Relaxed structures: I4/mmm Ca2ZnN2(001) on Fd-3m Si(100)

5 cells of Ca2ZnN2(001) on 4 of Si(100), with [120] along [011]; the film is strained by −3.6% and −3.6% in the plane and +1.5% along its normal. The learned potential PET-MAD placed the film on the substrate, for up to three pairs of terminations. DFT then relaxed up to 6 Å on each side of the interface, with the rest of the substrate held and the rest of the film rigid, and the same atoms of each slab alone.

The interface (40 Ca, 8 H, 40 N, 68 Si and 20 Zn atoms), relaxed in r2SCAN+rVV10:
176
Lattice="7.6806 0 0 0 7.6806 0 0 0 64" pbc="T T F"
H 1.923 1.66 7.478
H 5.763 1.66 7.478
H 1.923 5.5 7.478
H 5.763 5.5 7.478
H 1.915 3.691 8.628
H 5.755 3.691 8.628
H 1.915 7.531 8.628
H 5.755 7.531 8.628
Si 1.92 2.223 8.852
Si 5.76 2.223 8.852
Si 1.92 6.063 8.852
Si 5.76 6.063 8.852
Si 3.839 1.895 10.143
Si 7.679 1.895 10.143
Si 3.839 5.736 10.143
Si 7.679 5.736 10.143
Si 0 3.818 11.5
Si 3.841 3.818 11.5
Si 0 7.658 11.5
Si 3.841 7.658 11.5
Si 1.92 0.002 12.856
Si 5.76 0.002 12.856
Si 1.92 3.842 12.856
Si 5.76 3.842 12.856
Si 1.92 1.92 14.21
Si 5.76 1.92 14.21
Si 1.92 5.76 14.21
Si 5.76 5.76 14.21
Si 0 1.92 15.568
Si 3.84 1.92 15.568
Si 0 5.76 15.568
Si 3.84 5.76 15.568
Si 0 0 16.926
Si 3.84 0 16.926
Si 0 3.84 16.926
Si 3.84 3.84 16.926
Si 1.92 0 18.283
Si 5.76 0 18.283
Si 1.92 3.84 18.283
Si 5.76 3.84 18.283
Si 1.92 1.92 19.641
Si 5.76 1.92 19.641
Si 1.92 5.76 19.641
Si 5.76 5.76 19.641
Si 0 1.92 20.999
Si 3.84 1.92 20.999
Si 0 5.76 20.999
Si 3.84 5.76 20.999
Si 0 0 22.357
Si 3.84 0 22.357
Si 0 3.84 22.357
Si 3.84 3.84 22.357
Si 1.92 0 23.714
Si 5.76 0 23.714
Si 1.92 3.84 23.714
Si 5.76 3.84 23.714
Si 1.92 1.92 25.072
Si 5.76 1.92 25.072
Si 1.92 5.76 25.072
Si 5.76 5.76 25.072
Si 7.676 1.919 26.372
Si 0.01 5.764 26.38
Si 3.833 1.917 26.497
Si 3.833 5.756 26.498
Si 7.659 0.011 27.696
Si 7.655 3.833 27.683
Si 3.827 3.832 27.909
Si 3.825 7.68 27.907
Si 5.837 3.846 29.161
Si 1.808 3.902 29.179
Si 1.82 7.578 29.195
Si 5.832 7.648 29.164
Si 0.949 1.9 30.032
Si 6.289 1.903 30.429
Si 6.448 5.748 30.39
Si 1.207 5.734 30.542
Ca 4.079 1.282 33.167
Ca 2.477 4.399 33.18
Ca 0.953 7.382 33.188
Ca 7.086 2.806 33.279
Ca 5.569 5.874 33.349
N 1.747 2.042 33.575
N 6.361 0.5 33.738
N 4.761 3.576 33.705
N 3.275 6.687 33.708
N 0.19 5.086 33.779
Zn 1.733 2.035 35.401
Zn 6.335 0.503 35.532
Zn 4.762 3.567 35.505
Zn 3.253 6.673 35.507
Zn 0.192 5.103 35.565
N 1.715 2.041 37.245
N 4.788 3.574 37.337
N 3.248 6.647 37.339
N 6.32 0.504 37.36
N 0.18 5.115 37.388
Ca 4.016 1.272 37.534
Ca 7.093 2.807 37.538
Ca 2.483 4.343 37.536
Ca 0.948 7.42 37.539
Ca 5.553 5.879 37.554
Ca 6.323 0.503 39.767
Ca 1.714 2.04 39.767
Ca 4.787 3.576 39.767
Ca 0.178 5.112 39.767
Ca 3.251 6.648 39.767
N 4.018 1.272 40.008
N 7.09 2.808 40.008
N 2.482 4.344 40.008
N 5.554 5.88 40.008
N 0.946 7.416 40.008
Zn 4.018 1.272 41.834
Zn 7.09 2.808 41.834
Zn 2.482 4.344 41.834
Zn 5.554 5.88 41.834
Zn 0.946 7.416 41.834
N 4.019 1.271 43.661
N 7.091 2.808 43.661
N 2.482 4.344 43.661
N 5.555 5.88 43.661
N 0.946 7.416 43.661
Ca 6.323 0.503 43.898
Ca 1.714 2.039 43.898
Ca 4.787 3.576 43.898
Ca 0.178 5.112 43.898
Ca 3.251 6.648 43.898
Ca 4.019 1.272 46.124
Ca 7.091 2.808 46.124
Ca 2.482 4.344 46.124
Ca 5.555 5.88 46.124
Ca 0.946 7.416 46.124
N 6.322 0.504 46.365
N 1.714 2.04 46.365
N 4.786 3.576 46.365
N 0.178 5.112 46.365
N 3.25 6.648 46.365
Zn 6.322 0.504 48.191
Zn 1.714 2.04 48.191
Zn 4.786 3.576 48.191
Zn 0.178 5.112 48.191
Zn 3.25 6.648 48.191
N 6.323 0.503 50.018
N 1.714 2.04 50.018
N 4.787 3.576 50.018
N 0.178 5.112 50.018
N 3.25 6.648 50.018
Ca 4.019 1.271 50.255
Ca 7.091 2.808 50.255
Ca 2.482 4.344 50.255
Ca 5.555 5.88 50.255
Ca 0.946 7.416 50.255
Ca 6.321 0.502 52.462
Ca 1.713 2.038 52.462
Ca 4.785 3.574 52.462
Ca 0.177 5.111 52.462
Ca 3.249 6.647 52.462
N 4.017 1.27 52.687
N 7.089 2.806 52.687
N 2.481 4.342 52.687
N 5.553 5.878 52.687
N 0.945 7.414 52.687
Zn 4.019 1.272 54.508
Zn 7.091 2.808 54.508
Zn 2.483 4.344 54.508
Zn 5.555 5.88 54.508
Zn 0.947 7.416 54.508
N 4.019 1.271 56.332
N 7.091 2.807 56.332
N 2.483 4.343 56.332
N 5.555 5.879 56.332
N 0.947 7.415 56.332
Ca 6.326 0.503 56.624
Ca 1.717 2.039 56.624
Ca 4.79 3.575 56.624
Ca 0.181 5.111 56.624
Ca 3.253 6.647 56.624

The strained slab of I4/mmm Ca2ZnN2(001) alone (40 Ca, 40 N and 20 Zn atoms), relaxed in r2SCAN+rVV10:
100
Lattice="7.6806 0 0 0 7.6806 0 0 0 38.4" pbc="T T F"
Ca 4.01 1.254 7.6
Ca 7.082 2.79 7.6
Ca 2.474 4.326 7.6
Ca 5.546 5.862 7.6
Ca 0.938 7.398 7.6
N 6.313 0.486 7.862
N 1.705 2.022 7.862
N 4.777 3.558 7.862
N 0.169 5.094 7.862
N 3.241 6.63 7.862
Zn 6.314 0.485 9.688
Zn 1.706 2.022 9.688
Zn 4.778 3.558 9.688
Zn 0.17 5.094 9.688
Zn 3.242 6.63 9.688
N 6.315 0.485 11.511
N 1.706 2.021 11.511
N 4.778 3.557 11.511
N 0.17 5.093 11.511
N 3.242 6.629 11.511
Ca 4.01 1.253 11.752
Ca 7.083 2.789 11.752
Ca 2.474 4.325 11.752
Ca 5.546 5.861 11.752
Ca 0.938 7.397 11.752
Ca 6.315 0.485 13.954
Ca 1.706 2.021 13.954
Ca 4.778 3.557 13.954
Ca 0.17 5.093 13.954
Ca 3.242 6.629 13.954
N 4.01 1.253 14.195
N 7.082 2.789 14.195
N 2.474 4.325 14.195
N 5.546 5.862 14.195
N 0.937 7.398 14.195
Zn 4.01 1.253 16.021
Zn 7.082 2.79 16.021
Zn 2.474 4.326 16.021
Zn 5.546 5.862 16.021
Zn 0.938 7.398 16.021
N 4.01 1.253 17.849
N 7.082 2.789 17.849
N 2.474 4.325 17.849
N 5.546 5.861 17.849
N 0.938 7.397 17.849
Ca 6.315 0.485 18.085
Ca 1.706 2.021 18.085
Ca 4.778 3.557 18.085
Ca 0.17 5.093 18.085
Ca 3.242 6.629 18.085
Ca 4.01 1.253 20.311
Ca 7.083 2.789 20.311
Ca 2.474 4.325 20.311
Ca 5.546 5.861 20.311
Ca 0.938 7.397 20.311
N 6.314 0.485 20.552
N 1.706 2.021 20.552
N 4.778 3.557 20.552
N 0.169 5.093 20.552
N 3.242 6.63 20.552
Zn 6.314 0.485 22.378
Zn 1.706 2.021 22.378
Zn 4.778 3.558 22.378
Zn 0.17 5.094 22.378
Zn 3.242 6.63 22.378
N 6.314 0.485 24.206
N 1.706 2.021 24.206
N 4.778 3.557 24.206
N 0.17 5.093 24.206
N 3.242 6.629 24.206
Ca 4.01 1.253 24.442
Ca 7.083 2.789 24.442
Ca 2.474 4.325 24.442
Ca 5.546 5.861 24.442
Ca 0.938 7.397 24.442
Ca 6.313 0.483 26.649
Ca 1.704 2.02 26.649
Ca 4.777 3.556 26.649
Ca 0.168 5.092 26.649
Ca 3.241 6.628 26.649
N 4.009 1.251 26.874
N 7.081 2.787 26.874
N 2.473 4.323 26.874
N 5.545 5.859 26.874
N 0.937 7.396 26.874
Zn 4.011 1.253 28.695
Zn 7.083 2.789 28.695
Zn 2.475 4.325 28.695
Zn 5.547 5.862 28.695
Zn 0.938 7.398 28.695
N 4.011 1.252 30.52
N 7.083 2.788 30.52
N 2.474 4.325 30.52
N 5.547 5.861 30.52
N 0.938 7.397 30.52
Ca 6.317 0.484 30.811
Ca 1.709 2.02 30.811
Ca 4.781 3.557 30.811
Ca 0.173 5.093 30.811
Ca 3.245 6.629 30.811
